Relaxed structures: CrAs2

One point defect at a time was put into CrAs2: Cr-on-As antisite; O interstitial; Cu interstitial. The perfect cell has 36 atoms. Its lattice was held, and the atoms relaxed.

A neutral Cr-on-As antisite in CrAs2 (Pnn2), 36-atom cell, spin-polarized, relaxed in PBEsol:
36
Lattice="-5.3811 -6.2551 0 -5.3811 6.2551 0 -5.3811 0 -8.9481" pbc="T T T"
As -11.716 -2.331 -8.851
As -9.87 2.312 -8.768
Cr -8.037 -3.131 -7.476
As -8.98 -0.821 -7.48
As -12.508 0.8 -7.451
As -14.396 -0.824 -7.441
As -7.161 0.849 -7.427
Cr -8.189 3.102 -7.224
As -9.775 -3.97 -5.961
As -11.629 -2.32 -5.959
As -6.241 -2.336 -5.964
Cr -10.712 -0.023 -5.989
Cr -5.397 0.006 -5.969
Cr -9.696 2.393 -5.934
Cr -8.169 3.117 -4.678
Cr -8.029 -3.133 -4.477
As -8.984 -0.826 -4.473
As -3.633 -0.818 -4.481
As -12.508 0.797 -4.504
As -7.16 0.845 -4.494
As -9.867 2.325 -3.132
As -6.326 3.933 -3.052
Cr -10.763 0.003 -3.019
Cr -5.387 0.016 -2.992
As -4.435 2.322 -2.973
As -6.339 -2.295 -2.934
Cr -8.096 3.117 -1.577
As -9.018 -0.814 -1.487
As -3.631 -0.816 -1.502
As -7.142 0.815 -1.49
As -1.757 0.814 -1.497
Cr -8.102 -3.142 -1.413
Cr -5.389 -6.24 -0.001
As -4.438 -3.929 -0.007
Cr -5.384 -0.009 -0.003
As -6.334 3.959 -0.036

A neutral O interstitial in CrAs2 (Pnn2), 36-atom cell, spin-polarized, relaxed in PBEsol:
37
Lattice="-5.3811 -6.2551 0 -5.3811 6.2551 0 -5.3811 0 -8.9481" pbc="T T T"
Cr -8.092 -3.029 -7.464
As -8.954 -0.778 -7.504
O -11.417 0.462 -7.55
As -7.113 0.849 -7.466
Cr -8.022 3.147 -7.479
As -9.126 5.318 -7.496
As -13.052 0.922 -6.977
As -6.297 -2.295 -5.971
As -11.705 -2.238 -5.95
Cr -5.377 0.036 -5.985
As -9.863 -3.845 -5.936
Cr -10.687 0.032 -5.87
As -9.758 2.349 -5.938
Cr -8.066 -3.069 -4.483
As -3.657 -0.816 -4.453
As -7.12 0.879 -4.49
Cr -8.039 3.18 -4.477
As -8.959 -0.773 -4.449
As -12.591 0.868 -4.392
As -6.287 -2.268 -3.007
Cr -10.764 0.062 -3.011
Cr -5.382 0.055 -3.032
As -9.796 2.357 -2.985
As -4.433 2.364 -2.986
As -6.299 3.99 -2.97
As -3.544 -0.813 -1.599
Cr -8.037 -3.077 -1.534
As -8.986 -0.773 -1.543
As -7.131 0.858 -1.533
As -1.735 0.865 -1.487
Cr -8.04 3.142 -1.497
Cr -5.294 0.017 -0.222
As -4.376 2.35 -0.056
As -4.417 -3.913 -0.02
As -6.28 -2.281 -0.046
Cr -10.744 0.028 -0.039
As -6.295 3.947 -0.003

A neutral Cu interstitial in CrAs2 (Pnn2), 36-atom cell, spin-polarized, relaxed in PBEsol:
37
Lattice="-5.3811 -6.2551 0 -5.3811 6.2551 0 -5.3811 0 -8.9481" pbc="T T T"
As -9.835 -3.921 -8.915
As -11.718 -2.301 -8.92
Cr -10.788 0.018 -8.935
Cr -8.065 -3.124 -7.464
As -12.624 0.747 -7.458
Cu -10.96 2.597 -7.487
Cr -8.142 3.102 -7.471
As -9.108 5.359 -7.465
As -9.039 -0.843 -7.442
As -7.162 0.815 -7.436
As -9.832 -3.925 -5.983
As -11.715 -2.313 -5.991
Cr -10.8 0.007 -5.981
Cr -5.388 0.028 -5.955
As -6.488 -2.141 -5.904
As -9.563 2.072 -5.766
Cr -8.105 -3.122 -4.469
As -9.033 -0.813 -4.464
As -3.635 -0.824 -4.476
As -12.542 0.826 -4.483
As -7.128 0.819 -4.427
Cr -8.015 3.154 -4.435
As -6.304 -2.295 -3.004
Cr -10.767 0.006 -3.001
Cr -5.379 0.001 -2.975
As -9.832 2.315 -2.953
As -4.449 2.316 -2.998
As -6.307 3.957 -2.952
Cr -8.014 -3.096 -1.549
As -9.024 -0.819 -1.486
As -3.655 -0.818 -1.498
As -7.157 0.818 -1.482
As -1.749 0.823 -1.531
Cr -8.106 3.127 -1.509
As -4.137 2.036 -0.197
Cr -5.405 -6.22 -0.011
As -6.52 4.152 -0.046
